Relaxed structures: In0.125Ga0.875As0.6875P0.3125/AlAs0.875P0.125 on GaAs(001)

Each layer is strained to the substrate's lattice, and an alloy is one quasirandom cell.

A superlattice of the two layers (Al24As39Ga21In3P9), relaxed in r2SCAN:
96
Lattice="7.9917 0 0 0 7.9917 0 0 0 33.7662" pbc="T T T"
Ga 4.014 0.011 0.711
In 7.964 0.003 0.659
Ga 3.999 3.987 0.736
Ga 7.987 3.994 0.702
As 1.984 3.992 2.131
As 2.067 0.003 2.161
As 5.916 0.013 2.226
As 6.005 3.985 2.152
Ga 2.003 5.996 3.547
Ga 1.962 1.995 3.555
Ga 6.023 2.014 3.622
Ga 5.984 5.98 3.577
P 0.03 1.989 4.936
As 3.959 2.001 4.961
As 0.01 6.004 4.965
As 3.981 5.995 4.979
Ga 0.017 0.06 6.343
Ga 0.064 3.937 6.305
Ga 3.926 3.989 6.348
Ga 3.973 0.013 6.39
P 6.003 0.089 7.647
As 5.992 3.909 7.626
P 1.996 3.994 7.711
P 1.982 7.987 7.731
Ga 2.007 2.004 9.034
Ga 5.975 1.966 9.068
Ga 1.968 5.977 9.071
In 6.021 6.023 9.113
As 0.006 2.07 10.422
As 3.98 1.986 10.503
P 0.112 5.905 10.508
As 3.89 6.007 10.598
Ga 0.028 4.012 11.897
In 0.042 7.966 11.936
Ga 3.955 0.03 11.989
Ga 3.981 3.97 11.953
As 6.015 3.996 13.325
As 5.92 0.005 13.421
As 1.987 3.97 13.375
As 2.074 0.021 13.517
Ga 6.031 2.022 14.799
Ga 2.017 5.951 14.816
Ga 5.98 5.975 14.775
Ga 1.963 2.038 14.876
As 4.021 2.034 16.22
P 7.969 2.016 16.198
As 4.015 5.958 16.23
As 7.979 5.98 16.191
Al 7.984 0.045 17.536
Al 4.007 0.006 17.582
Al 7.943 3.955 17.587
Al 4.051 3.99 17.667
As 1.986 0.012 18.964
As 6.009 0.008 18.981
As 1.98 3.986 18.981
P 6.018 3.987 19.003
Al 6.01 5.956 20.35
Al 1.991 1.998 20.398
Al 6.005 2.035 20.372
Al 1.986 5.996 20.372
As 4.004 2.004 21.786
As 7.987 2.002 21.814
As 4.003 5.989 21.763
As 7.989 5.99 21.79
Al 0.003 4.008 23.22
Al 3.996 4.002 23.196
Al 4.003 7.987 23.187
Al 7.989 7.98 23.211
As 2.008 4.008 24.623
As 5.987 4.008 24.621
As 2.007 7.981 24.617
As 5.988 7.98 24.615
Al 1.999 2 26.019
Al 5.995 1.994 26.01
Al 5.955 5.998 26.049
Al 2.04 5.992 26.058
As 4.002 1.994 27.418
As 7.987 2.003 27.434
P 4.003 5.997 27.416
As 7.987 5.99 27.431
Al 4.036 4.038 28.776
Al 3.998 7.948 28.789
Al 7.99 7.989 28.838
Al 7.951 4.001 28.858
As 2.034 4.007 30.183
P 5.958 4.006 30.175
As 2.014 7.983 30.232
As 5.978 7.984 30.23
Al 2.03 2.022 31.608
Al 5.959 2.066 31.562
Al 5.964 5.929 31.581
Al 2.025 5.971 31.631
As 7.977 2.109 32.928
As 7.975 5.883 32.945
As 4.008 2.011 33.051
As 4.011 5.983 33.071
